Relaxed structures from a DFT study of Si on Zr's site in HfZrO4 (P-1)

They can include metastable forms and reference structures, such as a clean host or a free molecule. Learned potentials proposed many of the starting structures, and made any amorphous part.

A periodic cell (Hf24O96SiZr23, charge +2), relaxed in r2SCAN:
144
Lattice="4.2063 -10.4216 -5.2528 -4.2767 -10.3946 5.2606 -6.9153 -0.0147 -10.4522" pbc="T T T"
Zr -3.599 -10.731 -14.2
O -1.87 -9.294 -12.854
O -4.35 -11.308 -12.297
O -4.331 -6.111 -12.267
Si -0.784 -10.13 -11.82
Hf -3.127 -12.78 -11.629
Hf -3.114 -7.606 -11.47
O -4.84 -13.889 -11.294
O -4.805 -8.717 -11.247
O -1.53 -11.308 -10.823
O -6.713 -11.706 -10.58
O -6.718 -6.515 -10.563
O -6.74 -1.345 -10.628
O -6.702 -16.928 -10.537
O -2.022 -14.245 -10.352
O -2.152 -8.959 -10.192
O -3.826 -12.142 -9.713
O -3.927 -6.891 -9.687
Hf -5.589 -13.217 -9.407
Hf -5.614 -8.029 -9.38
Hf -5.6 -2.876 -9.402
Hf -5.698 -18.331 -9.339
Hf -0.513 -8.034 -9.323
Zr -2.712 -10.576 -8.984
Zr -7.9 -15.824 -8.908
Zr -2.727 -15.821 -8.929
Zr -7.842 -10.637 -8.927
Zr -7.832 -5.452 -8.927
Zr -2.689 -5.422 -8.942
O -4.459 -14.76 -8.678
O -4.417 -4.339 -8.658
O -4.445 -9.522 -8.647
O 0.707 -9.507 -8.63
O -1.145 -11.776 -8.05
O -6.38 -1.539 -8.083
O -6.253 -11.773 -7.973
O -6.353 -17.049 -7.903
O -6.212 -6.57 -7.941
O -1.126 -6.569 -7.949
O -6.75 -14.282 -7.727
O -1.644 -14.289 -7.728
O -1.6 -9.07 -7.675
O -6.739 -9.047 -7.712
O -6.748 -3.954 -7.699
O -3.498 -16.55 -7.053
O 1.655 -11.368 -7.112
O -3.43 -11.291 -7.051
O -8.583 -11.323 -7.031
O -8.587 -6.203 -7.001
O -3.414 -6.074 -7.019
Zr -5.139 -10.192 -6.755
Zr -5.125 -4.948 -6.752
Zr -5.187 -15.385 -6.729
Zr -0.033 -10.204 -6.749
Hf -2.328 -18.041 -6.314
Hf -7.407 -12.829 -6.323
Hf -2.28 -12.801 -6.343
Hf -2.249 -7.59 -6.298
Hf -7.24 -7.543 -6.321
O -9.127 -13.896 -6.05
O -3.962 -3.38 -6.091
O -4.11 -19.255 -5.973
O -3.992 -13.889 -6.031
O -3.971 -8.658 -6.02
O 1.183 -8.722 -6.015
O -8.958 -8.802 -5.924
O -0.752 -16.928 -5.358
O -0.724 -11.715 -5.373
O -5.836 -16.846 -5.308
O -5.832 -11.682 -5.344
O -0.68 -6.465 -5.335
O -5.81 -6.426 -5.318
O -1.192 -3.878 -5.162
O -1.194 -14.359 -5.115
O -6.311 -14.319 -5.104
O -6.267 -9.11 -5.113
O -1.149 -9.132 -5.091
O -8.884 -9.677 -4.721
O -3.033 -1.631 -4.558
O -3.078 -17.37 -4.47
O 2.06 -12.127 -4.486
O 2.123 -6.921 -4.469
O -8.135 -12.209 -4.424
O -3.055 -12.136 -4.438
O -8.11 -7.025 -4.364
O -3.012 -6.93 -4.411
Hf 0.371 -13.251 -4.151
Hf -4.747 -13.232 -4.138
Hf -4.71 -8.018 -4.112
Hf 0.425 -8.034 -4.134
Hf -4.661 -2.805 -4.137
Zr -6.969 -10.636 -3.801
Zr -1.86 -15.865 -3.719
Zr -1.834 -10.643 -3.715
Zr -1.8 -5.426 -3.71
O -3.579 -14.744 -3.434
O 1.575 -14.743 -3.424
O -3.578 -9.531 -3.41
O 1.659 -9.469 -3.393
O -3.528 -4.279 -3.433
O -0.267 -16.985 -2.722
O -5.533 -11.752 -2.705
O -0.255 -11.766 -2.749
O -5.373 -6.57 -2.705
O -0.232 -6.568 -2.732
O -0.758 -19.491 -2.468
O -5.865 -14.252 -2.488
O -0.746 -14.271 -2.5
O -5.93 -9.063 -2.498
O -0.722 -9.064 -2.497
O -0.721 -3.852 -2.534
O -8.068 -10.959 -2.057
O -2.587 -16.526 -1.815
O -2.585 -11.313 -1.815
O -2.549 -6.095 -1.816
Zr -4.285 -15.393 -1.509
Zr 0.851 -15.383 -1.528
Zr -4.286 -10.174 -1.506
Zr 0.865 -10.175 -1.531
Zr -4.279 -5.004 -1.494
Zr 0.865 -5.005 -1.532
Hf -1.404 -18.019 -1.072
Hf -6.49 -12.806 -1.071
Hf -1.375 -12.794 -1.093
Hf -1.372 -7.597 -1.085
Hf -1.381 -2.428 -1.111
O -3.092 -13.884 -0.791
O -3.078 -8.7 -0.771
O -3.078 -3.506 -0.778
O -4.942 -11.676 -0.117
O -0.258 -14.335 0.109
O -5.414 -9.12 0.134
O -0.253 -9.126 0.114
O -0.268 -3.956 0.101
O -0.292 -19.505 0.17
O -2.141 -12.114 0.794
O -2.137 -6.927 0.794
Hf -3.845 -13.204 1.084
Hf -3.828 -8.02 1.122
Zr -6.082 -10.6 1.54
O -2.693 -14.721 1.8
O -2.629 -9.474 1.894
O -4.482 -11.745 2.499
Zr -3.422 -10.284 3.738

A periodic cell (Hf12O48SiZr11, charge +1, atomic moments summing to 0.9 μB), relaxed in r2SCAN:
72
Lattice="-6.0065 5.1987 -5.2178 -6.0416 -5.2094 -5.2139 -3.3502 0.0228 10.493" pbc="T T T"
O -8.729 -0.861 -7.006
Si -10.17 0.141 -6.932
Hf -7.414 -2.351 -6.284
Hf -7.398 2.768 -6.321
O -9.335 1.455 -6.016
O -10.94 -0.8 -5.571
O -6.287 1.269 -5.094
O -6.271 -3.918 -4.984
O -8.156 3.444 -4.482
O -8.134 -1.696 -4.421
Hf -9.773 -2.834 -4.056
Hf -9.833 2.375 -4.04
Zr -12.065 -0.168 -3.664
Zr -6.924 -0.226 -3.673
Zr -6.892 4.929 -3.689
O -8.633 0.909 -3.361
O -10.501 -1.353 -2.766
O -5.375 -1.415 -2.707
O -5.24 3.877 -2.749
O -5.816 1.371 -2.462
O -10.935 1.342 -2.377
O -5.634 -4.038 -2.202
O -7.674 4.256 -1.856
O -2.584 -0.964 -1.808
O -12.814 -0.9 -1.773
O -7.664 -0.911 -1.787
Zr -4.253 0.243 -1.491
Zr -14.517 0.225 -1.422
Zr -9.325 0.241 -1.447
Hf -6.401 2.905 -1.081
Hf -6.459 -2.401 -1.045
O -3.033 1.726 -0.761
O -8.173 -3.5 -0.722
O -8.123 1.746 -0.742
O -10.053 -1.276 -0.094
O -4.935 -1.198 -0.084
O -10.469 1.299 0.205
O -5.334 1.416 0.174
O -5.588 -3.636 0.425
O -12.37 -1.717 0.834
O -7.292 -1.655 0.822
O -7.159 3.532 0.786
Hf -8.977 -2.81 1.145
Hf -8.891 2.415 1.123
Zr -11.176 -0.201 1.555
Zr -6.029 -0.182 1.563
O -7.801 -4.28 1.904
O -7.744 0.925 1.876
O -2.56 0.932 1.869
O -12.941 0.813 1.996
O -4.465 -1.345 2.532
O -9.682 -1.336 2.556
O -9.58 3.843 2.552
O -10.105 1.34 2.807
O -4.903 1.343 2.793
O -10.108 -3.846 2.852
O -6.792 -0.91 3.449
Zr -8.492 0.234 3.776
Zr -3.344 0.227 3.764
Hf -5.598 -2.379 4.203
Hf -5.583 2.839 4.157
O -7.281 1.723 4.482
O -7.268 -3.524 4.565
O -9.183 3.907 5.146
O -9.152 -1.273 5.167
O -4.016 -1.265 5.154
O -4.473 1.291 5.411
O -6.337 -1.743 6.095
Hf -8.031 -2.829 6.428
Hf -8.026 2.395 6.358
Zr -5.143 -0.215 6.807
O -6.868 0.889 7.091

A periodic cell (Hf12O48SiZr11, charge +1, atomic moments summing to 0.9 μB), relaxed in r2SCAN:
72
Lattice="-6.0065 5.1987 -5.2178 -6.0416 -5.2094 -5.2139 -3.3502 0.0228 10.493" pbc="T T T"
O -8.724 -0.867 -7.017
Si -10.234 0.038 -7.009
Hf -7.395 -2.364 -6.298
Hf -7.34 2.79 -6.336
O -9.329 1.371 -6.058
O -10.943 -0.859 -5.591
O -6.274 1.267 -5.109
O -6.267 -3.921 -5.01
O -8.15 3.424 -4.512
O -8.124 -1.712 -4.441
Hf -9.779 -2.836 -4.083
Hf -9.85 2.372 -4.035
Zr -6.915 -0.238 -3.691
Zr -12.033 -0.143 -3.712
O -8.622 0.901 -3.389
O -10.488 -1.354 -2.788
O -5.195 3.902 -2.76
O -5.365 -1.426 -2.715
O -5.8 1.383 -2.484
O -10.91 1.34 -2.371
O -5.647 -4.048 -2.239
O -7.666 4.24 -1.888
O -2.572 -0.982 -1.825
O -12.794 -0.897 -1.8
O -7.647 -0.923 -1.81
Zr -9.311 0.229 -1.462
Zr -4.243 0.236 -1.504
Zr -14.486 0.234 -1.448
Hf -6.399 2.894 -1.084
Hf -6.433 -2.424 -1.031
O -8.113 1.737 -0.751
O -3.025 1.72 -0.786
O -8.161 -3.509 -0.739
O -10.05 -1.275 -0.115
O -4.906 -1.201 -0.098
O -10.45 1.297 0.201
O -5.335 1.4 0.155
O -5.532 -3.64 0.403
O -12.355 -1.725 0.826
O -7.301 -1.63 0.797
O -7.155 3.538 0.769
Hf -8.951 -2.8 1.124
Hf -8.877 2.415 1.11
Zr -0.895 -0.269 1.506
Zr -11.162 -0.199 1.539
Zr -6.037 -0.199 1.542
O -2.564 0.921 1.841
O -7.776 -4.266 1.89
O -7.733 0.941 1.881
O -12.95 0.783 1.96
O -9.677 -1.336 2.545
O -4.459 -1.348 2.524
O -9.56 3.845 2.547
O -10.091 -3.849 2.835
O -10.096 1.343 2.794
O -4.893 1.342 2.779
O -6.781 -0.913 3.442
Zr -3.338 0.227 3.75
Zr -8.481 0.23 3.765
Hf -5.57 2.839 4.137
Hf -5.582 -2.384 4.196
O -7.271 1.725 4.474
O -7.254 -3.521 4.552
O -4.004 -1.266 5.143
O -9.162 3.912 5.135
O -9.137 -1.28 5.154
O -4.462 1.293 5.395
O -6.321 -1.753 6.089
Hf -8.006 2.388 6.342
Hf -8.025 -2.837 6.417
Zr -5.126 -0.214 6.788
O -6.857 0.878 7.075

A periodic cell (Hf12O48SiZr11, charge +4), relaxed in HSE06:
72
Lattice="-6.0065 5.1987 -5.2178 -6.0416 -5.2094 -5.2139 -3.3502 0.0228 10.493" pbc="T T T"
O -10.934 -1.281 -7.992
O -9.794 -0.498 -7.565
Si -10.533 0.519 -6.316
Hf -7.412 2.72 -6.308
Hf -7.26 -2.571 -6.213
O -9.192 1.491 -6.034
O -10.988 -0.91 -5.433
O -6.257 1.206 -5.154
O -6.239 -3.917 -5.04
O -11.397 1.381 -5.019
O -8.148 -1.574 -4.59
O -8.131 3.484 -4.453
Hf -9.747 -2.786 -4.083
Hf -4.723 -2.658 -4.04
Hf -9.822 2.438 -4.042
Zr -6.961 -0.166 -3.685
Zr -12.066 -0.177 -3.609
O -8.602 0.967 -3.343
O -10.477 -1.339 -2.733
O -5.4 -1.301 -2.657
O -5.78 1.46 -2.498
O -10.921 1.386 -2.43
O -5.529 -3.904 -2.282
O -7.729 -0.937 -1.861
O -7.507 4.294 -1.877
O -2.559 -0.949 -1.787
O -12.778 -0.943 -1.736
Zr -9.344 0.244 -1.488
Zr -4.219 0.246 -1.494
Zr -14.499 0.046 -1.412
Hf -6.504 -2.303 -0.994
Hf -6.422 2.826 -0.978
O -3.029 1.787 -0.821
O -8.12 -3.532 -0.659
O -8.111 1.715 -0.716
O -10.028 -1.244 -0.053
O -4.927 -1.194 -0.047
O -10.449 1.274 0.139
O -5.295 1.388 0.189
O -13.074 0.77 0.633
O -7.281 -1.632 0.828
O -12.266 -1.838 0.864
O -7.179 3.512 0.857
Hf -8.888 2.371 1.149
Hf -8.936 -2.835 1.183
Zr -11.183 -0.211 1.403
Zr -0.879 -0.254 1.512
Zr -6.015 -0.186 1.593
O -7.741 0.89 1.916
O -2.464 0.992 1.856
O -7.707 -4.235 2.015
O -9.893 -1.369 2.65
O -4.411 -1.301 2.567
O -9.552 3.79 2.612
O -10.178 1.266 2.74
O -10.034 -3.963 2.838
O -4.817 1.32 2.788
O -6.818 -1.004 3.442
Zr -8.501 0.196 3.742
Zr -3.257 0.24 3.761
Hf -5.459 -2.32 4.187
Hf -5.516 2.766 4.165
O -7.239 1.645 4.46
O -7.144 -3.644 4.64
O -9.055 -1.328 5.202
O -3.958 -1.255 5.168
O -9.176 3.853 5.208
O -4.409 1.264 5.411
O -6.269 -1.812 6.131
Hf -7.947 2.307 6.301
Zr -5.106 -0.228 6.832
O -6.841 0.804 7.083

A periodic cell (Hf12O48SiZr11, charge +3, net moment 1 μB), relaxed in HSE06:
72
Lattice="-6.0065 5.1987 -5.2178 -6.0416 -5.2094 -5.2139 -3.3502 0.0228 10.493" pbc="T T T"
O -9.213 -0.273 -7.336
Si -10.446 0.49 -6.336
Hf -7.379 2.742 -6.321
Hf -7.267 -2.551 -6.218
O -9.175 1.565 -5.999
O -10.934 -0.93 -5.502
O -6.271 1.213 -5.122
O -6.251 -3.915 -5.044
O -11.367 1.358 -5.026
O -8.147 -1.594 -4.581
O -8.138 3.482 -4.466
Hf -9.757 -2.791 -4.087
Hf -4.724 -2.698 -4.052
Hf -9.816 2.437 -4.026
Zr -6.944 -0.199 -3.665
Zr -6.88 4.885 -3.683
Zr -12.06 -0.189 -3.639
O -8.6 0.948 -3.347
O -5.45 3.703 -2.819
O -10.483 -1.326 -2.749
O -5.401 -1.386 -2.647
O -5.795 1.26 -2.443
O -10.915 1.392 -2.426
O -5.436 -3.983 -2.303
O -7.734 -0.969 -1.849
O -2.543 -0.952 -1.804
O -12.781 -0.936 -1.756
O -7.67 4.294 -1.837
Zr -9.339 0.24 -1.49
Zr -4.216 0.224 -1.477
Zr -14.501 0.063 -1.427
Hf -6.411 2.852 -1.108
Hf -6.493 -2.333 -0.987
O -3.024 1.776 -0.826
O -8.113 1.715 -0.75
O -8.115 -3.531 -0.644
O -10.041 -1.251 -0.057
O -4.925 -1.211 -0.044
O -10.436 1.29 0.145
O -5.297 1.386 0.178
O -13.072 0.746 0.587
O -7.271 -1.629 0.824
O -7.147 3.527 0.8
O -12.322 -1.788 0.937
Hf -8.851 2.398 1.112
Hf -8.933 -2.828 1.186
Zr -11.145 -0.189 1.436
Zr -6.016 -0.164 1.579
O -7.739 0.906 1.911
O -2.492 1.021 1.889
O -7.694 -4.23 1.997
O -9.825 -1.367 2.638
O -4.438 -1.287 2.555
O -9.539 3.815 2.565
O -10.033 -3.948 2.831
O -10.14 1.29 2.75
O -4.879 1.349 2.796
O -6.816 -0.98 3.454
Zr -8.487 0.22 3.761
Zr -3.292 0.272 3.755
Hf -5.46 -2.312 4.182
Hf -5.557 2.781 4.197
O -7.27 1.684 4.479
O -7.147 -3.631 4.614
O -9.179 3.864 5.132
O -9.056 -1.321 5.213
O -3.984 -1.237 5.162
O -4.431 1.291 5.422
O -6.28 -1.818 6.129
Hf -8.025 2.337 6.375
Zr -5.124 -0.219 6.824
O -6.852 0.819 7.094

A periodic cell (Hf12O48SiZr11, charge +2), relaxed in HSE06:
72
Lattice="-6.0065 5.1987 -5.2178 -6.0416 -5.2094 -5.2139 -3.3502 0.0228 10.493" pbc="T T T"
Si -10.274 0.859 -6.735
O -9.88 -0.711 -6.308
Hf -7.26 -2.566 -6.183
O -9.139 1.869 -6.094
O -10.835 -1.323 -5.429
O -11.252 1.219 -5.186
O -6.255 1.247 -5.141
O -6.221 -3.938 -5.047
O -8.09 -1.716 -4.474
O -8.099 3.491 -4.474
Hf -9.788 -2.861 -4.092
Hf -9.791 2.417 -4.106
Zr -12.027 -0.186 -3.705
Zr -6.894 -0.23 -3.711
Zr -6.891 4.894 -3.688
O -8.595 0.908 -3.425
O -10.459 -1.344 -2.757
O -5.523 3.656 -2.849
O -5.334 -1.382 -2.71
O -5.793 1.225 -2.486
O -10.931 1.362 -2.5
O -5.668 -3.871 -2.36
O -12.745 -0.9 -1.822
O -7.684 -0.918 -1.847
O -2.471 -0.858 -1.833
O -7.675 4.291 -1.81
Zr -9.357 0.22 -1.55
Zr -14.419 0.185 -1.477
Zr -4.213 0.198 -1.517
Hf -6.46 2.766 -1.176
Hf -6.52 -2.337 -1.04
O -8.164 1.706 -0.8
O -3.002 1.729 -0.808
O -8.177 -3.499 -0.709
O -10.022 -1.257 -0.095
O -4.939 -1.261 -0.087
O -10.46 1.281 0.118
O -5.315 1.28 0.134
O -7.268 -1.681 0.818
O -7.082 3.477 0.761
O -12.371 -1.647 0.861
Hf -8.961 -2.812 1.129
Hf -8.855 2.417 1.084
Zr -11.157 -0.113 1.447
Zr -6.023 -0.2 1.544
O -7.753 0.882 1.847
O -7.685 -4.268 1.856
O -2.538 0.927 1.865
O -12.832 0.853 2.185
O -4.459 -1.322 2.51
O -9.509 3.865 2.498
O -9.957 -1.302 2.655
O -10.066 1.36 2.737
O -9.973 -3.874 2.797
O -4.903 1.343 2.763
O -6.824 -0.938 3.419
Zr -8.483 0.244 3.742
Zr -3.324 0.224 3.73
Hf -5.567 -2.367 4.149
Hf -10.643 2.86 4.129
Hf -5.547 2.818 4.156
O -7.264 1.721 4.441
O -7.197 -3.584 4.589
O -3.998 -1.262 5.117
O -9.105 3.945 5.09
O -9.061 -1.3 5.171
O -4.463 1.298 5.391
O -6.279 -1.74 6.074
Hf -8.013 2.373 6.337
Hf -7.979 -2.78 6.386
Zr -5.11 -0.202 6.776
O -6.817 0.896 7.077

A periodic cell (Hf12O48SiZr11, charge +1, net moment 1 μB), relaxed in HSE06:
72
Lattice="-6.0065 5.1987 -5.2178 -6.0416 -5.2094 -5.2139 -3.3502 0.0228 10.493" pbc="T T T"
O -8.699 -0.802 -7.016
Si -9.992 0.384 -6.899
Hf -7.434 -2.341 -6.302
Hf -7.372 2.778 -6.331
O -9.218 1.619 -6.038
O -10.871 -0.541 -5.665
O -6.269 1.248 -5.104
O -6.266 -3.943 -5.001
O -11.553 1.397 -4.864
O -8.131 3.456 -4.466
O -8.14 -1.711 -4.427
Hf -9.811 2.366 -4.074
Hf -9.741 -2.906 -4.03
Zr -6.922 -0.239 -3.685
Zr -6.862 4.895 -3.679
Zr -12.097 -0.179 -3.612
O -8.614 0.897 -3.366
O -10.515 -1.373 -2.787
O -5.406 3.713 -2.797
O -5.384 -1.406 -2.721
O -5.821 1.257 -2.455
O -10.92 1.327 -2.396
O -5.549 -3.986 -2.279
O -12.823 -0.903 -1.765
O -7.69 -0.948 -1.817
O -2.556 -0.935 -1.822
O -7.689 4.253 -1.837
Zr -9.338 0.212 -1.481
Zr -4.239 0.216 -1.495
Zr -14.533 0.235 -1.42
Hf -6.464 -2.42 -1.061
Hf -6.456 2.833 -1.127
O -8.139 1.722 -0.773
O -3.045 1.719 -0.757
O -8.183 -3.523 -0.734
O -10.051 -1.285 -0.116
O -4.936 -1.237 -0.094
O -10.448 1.271 0.189
O -5.319 1.387 0.162
O -12.368 -1.716 0.831
O -7.259 -1.694 0.805
O -7.094 3.505 0.763
Hf -8.958 -2.815 1.131
Hf -8.886 2.4 1.123
Zr -11.156 -0.223 1.534
Zr -6.038 -0.221 1.55
O -7.791 -4.29 1.918
O -7.723 0.906 1.859
O -2.531 0.895 1.892
O -12.841 0.885 1.984
O -4.467 -1.356 2.519
O -9.679 -1.33 2.536
O -9.573 3.857 2.533
O -10.093 -3.841 2.84
O -10.048 1.346 2.779
O -4.888 1.308 2.788
O -6.8 -0.931 3.416
Zr -8.485 0.22 3.751
Zr -3.343 0.2 3.765
Hf -5.59 -2.39 4.191
Hf -5.58 2.815 4.152
O -7.272 1.689 4.464
O -7.265 -3.541 4.554
O -9.161 -1.276 5.146
O -4.006 -1.28 5.147
O -9.166 3.919 5.119
O -4.472 1.271 5.405
O -6.339 -1.712 6.065
Hf -8.029 2.357 6.347
Hf -8.044 -2.819 6.405
Zr -5.139 -0.218 6.8
O -6.844 0.892 7.113

A periodic cell (Hf12O48SiZr11), relaxed in HSE06:
72
Lattice="-6.0065 5.1987 -5.2178 -6.0416 -5.2094 -5.2139 -3.3502 0.0228 10.493" pbc="T T T"
O -9.653 0.714 -8.298
O -8.48 -0.883 -6.969
Si -9.738 0.131 -6.684
Hf -7.311 -2.459 -6.287
Hf -7.362 2.783 -6.314
O -9.151 1.495 -5.948
O -10.771 -0.795 -5.702
O -6.264 -3.975 -5.131
O -6.258 1.222 -5.108
O -11.54 1.532 -4.853
O -8.144 3.45 -4.492
O -8.081 -1.753 -4.422
Hf -9.769 -2.857 -4.095
Hf -9.845 2.383 -4.057
Hf -4.748 -2.895 -4.036
Zr -6.911 -0.251 -3.673
Zr -12.022 -0.11 -3.716
O -8.608 0.894 -3.36
O -5.461 3.726 -2.864
O -10.484 -1.337 -2.818
O -5.308 -1.353 -2.702
O -6.022 -3.803 -2.566
O -5.799 1.283 -2.473
O -10.903 1.329 -2.371
O -12.796 -0.91 -1.836
O -7.663 -0.924 -1.821
O -2.536 -0.941 -1.826
O -7.709 4.282 -1.849
Zr -14.486 0.191 -1.475
Zr -9.307 0.228 -1.478
Zr -4.235 0.222 -1.506
Hf -6.402 2.891 -1.159
Hf -6.448 -2.437 -1.073
O -8.207 -3.508 -0.755
O -8.117 1.746 -0.774
O -3.018 1.728 -0.803
O -10.07 -1.273 -0.126
O -4.913 -1.193 -0.091
O -5.331 1.399 0.129
O -10.429 1.266 0.213
O -7.085 3.567 0.725
O -12.379 -1.685 0.829
O -7.318 -1.606 0.785
Hf -8.944 -2.815 1.097
Hf -8.849 2.419 1.098
Zr -11.146 -0.223 1.54
Zr -6.044 -0.214 1.529
Zr -0.888 -0.24 1.527
O -2.66 0.848 1.812
O -7.736 -4.25 1.906
O -7.716 0.942 1.881
O -9.633 -1.341 2.508
O -4.503 -1.346 2.526
O -9.551 3.851 2.505
O -10.059 -3.876 2.776
O -10.075 1.331 2.785
O -4.929 1.346 2.766
O -6.813 -0.944 3.437
Zr -3.374 0.216 3.729
Zr -8.488 0.217 3.75
Hf -5.583 2.833 4.124
Hf -5.613 -2.408 4.218
O -7.279 1.705 4.454
O -7.224 -3.632 4.642
O -4.031 -1.277 5.13
O -9.156 3.903 5.083
O -9.104 -1.312 5.165
O -4.486 1.268 5.377
O -6.323 -1.797 6.127
Hf -8.037 2.363 6.335
Zr -5.145 -0.236 6.779
O -6.831 0.888 7.078

A periodic cell (Hf12O48SiZr11, charge -1, net moment 1 μB), relaxed in HSE06:
72
Lattice="-6.0065 5.1987 -5.2178 -6.0416 -5.2094 -5.2139 -3.3502 0.0228 10.493" pbc="T T T"
O -8.508 -0.78 -6.98
Si -9.72 0.368 -6.891
Hf -7.377 -2.425 -6.281
Hf -7.329 2.833 -6.294
O -9.076 1.646 -6.022
O -6.294 -3.949 -5.154
O -10.983 -1.364 -5.18
O -6.256 1.253 -5.083
O -11.493 1.381 -4.919
O -8.105 -1.756 -4.4
O -8.124 3.449 -4.449
Hf -9.87 -2.8 -4.101
Hf -4.766 -2.827 -4.109
Hf -9.855 2.361 -4.088
Zr -12.013 -0.222 -3.685
Zr -6.92 -0.242 -3.661
O -8.628 0.864 -3.381
O -5.435 3.763 -2.772
O -5.303 -1.331 -2.709
O -5.97 -3.776 -2.613
O -10.453 -1.35 -2.644
O -5.812 1.302 -2.456
O -10.911 1.327 -2.396
O -12.8 -0.905 -1.776
O -7.637 -0.914 -1.787
O -2.529 -0.896 -1.803
O -7.686 4.308 -1.795
Zr -14.502 0.219 -1.483
Zr -9.322 0.216 -1.471
Zr -4.258 0.207 -1.49
Hf -6.432 -2.472 -1.073
Hf -6.409 2.873 -1.063
O -8.209 -3.498 -0.759
O -3.071 1.758 -0.814
O -8.154 1.722 -0.747
O -10.033 -1.271 -0.065
O -4.898 -1.288 -0.1
O -5.371 1.231 0.145
O -10.483 1.267 0.186
O -7.273 -1.681 0.815
O -7.275 3.554 0.807
O -12.359 -1.686 0.877
Hf -8.936 -2.833 1.124
Hf -8.906 2.407 1.123
Zr -11.09 -0.225 1.532
Zr -6.046 -0.239 1.534
Zr -0.889 -0.222 1.564
O -2.667 0.836 1.81
O -7.755 -4.295 1.883
O -7.743 0.9 1.873
O -12.839 0.924 2.005
O -4.497 -1.362 2.519
O -9.616 -1.345 2.546
O -9.581 3.871 2.535
O -10.085 -3.85 2.772
O -10.052 1.356 2.796
O -4.961 1.354 2.768
O -6.803 -0.911 3.456
Zr -3.365 0.224 3.708
Zr -8.477 0.242 3.764
Hf -5.6 -2.394 4.192
Hf -5.57 2.829 4.174
O -7.287 1.73 4.482
O -7.276 -3.542 4.554
O -4.046 -1.27 5.132
O -9.126 3.945 5.139
O -9.145 -1.272 5.169
O -4.484 1.276 5.38
O -6.35 -1.728 6.084
Hf -8.054 2.397 6.391
Zr -5.161 -0.217 6.786
O -6.848 0.901 7.091

A periodic cell (Hf12O48SiZr11, charge -2), relaxed in HSE06:
72
Lattice="-6.0065 5.1987 -5.2178 -6.0416 -5.2094 -5.2139 -3.3502 0.0228 10.493" pbc="T T T"
O -8.403 -0.741 -6.985
Si -9.804 0.335 -6.82
Hf -7.375 -2.401 -6.294
Hf -7.333 2.831 -6.293
O -9.022 1.687 -6.009
O -6.286 -3.961 -5.184
O -11.047 -1.439 -5.099
O -6.249 1.247 -5.081
O -11.524 1.406 -4.864
O -8.11 -1.758 -4.398
O -8.123 3.471 -4.444
Hf -9.871 -2.807 -4.093
Hf -9.831 2.347 -4.108
Zr -6.908 -0.258 -3.657
Zr -12.02 -0.227 -3.673
O -8.613 0.859 -3.37
O -5.508 3.705 -2.801
O -6.065 -3.727 -2.682
O -5.277 -1.336 -2.707
O -10.437 -1.35 -2.62
O -10.897 1.313 -2.381
O -5.812 1.275 -2.446
O -12.803 -0.907 -1.775
O -7.627 -0.925 -1.786
O -2.512 -0.873 -1.803
O -7.691 4.315 -1.787
Zr -14.516 0.225 -1.491
Zr -9.32 0.205 -1.462
Zr -4.254 0.202 -1.486
Hf -6.42 -2.488 -1.082
Hf -6.427 2.865 -1.058
O -8.212 -3.494 -0.766
O -3.079 1.78 -0.823
O -8.147 1.712 -0.743
O -10.043 -1.266 -0.053
O -4.888 -1.3 -0.105
O -5.365 1.201 0.144
O -10.475 1.276 0.188
O -7.275 -1.671 0.802
O -7.326 3.586 0.799
O -12.368 -1.691 0.884
Hf -8.937 -2.821 1.122
Hf -8.909 2.406 1.128
Zr -6.038 -0.251 1.529
Zr -11.123 -0.207 1.566
Zr -0.89 -0.22 1.555
O -2.692 0.81 1.799
O -7.765 -4.291 1.883
O -7.724 0.908 1.869
O -12.81 0.959 1.983
O -4.492 -1.374 2.514
O -9.554 -1.34 2.536
O -9.585 3.886 2.523
O -10.096 -3.834 2.758
O -10.019 1.376 2.793
O -4.964 1.358 2.771
O -6.79 -0.909 3.452
Zr -3.364 0.223 3.707
Zr -8.475 0.233 3.755
Hf -5.59 -2.397 4.186
Hf -5.568 2.833 4.183
O -7.275 -3.533 4.531
O -7.281 1.726 4.477
O -4.048 -1.267 5.124
O -9.114 3.944 5.129
O -9.141 -1.273 5.173
O -4.485 1.28 5.375
O -6.35 -1.711 6.069
Hf -8.098 -2.83 6.386
Hf -8.06 2.384 6.385
Zr -5.162 -0.212 6.778
O -6.849 0.901 7.089
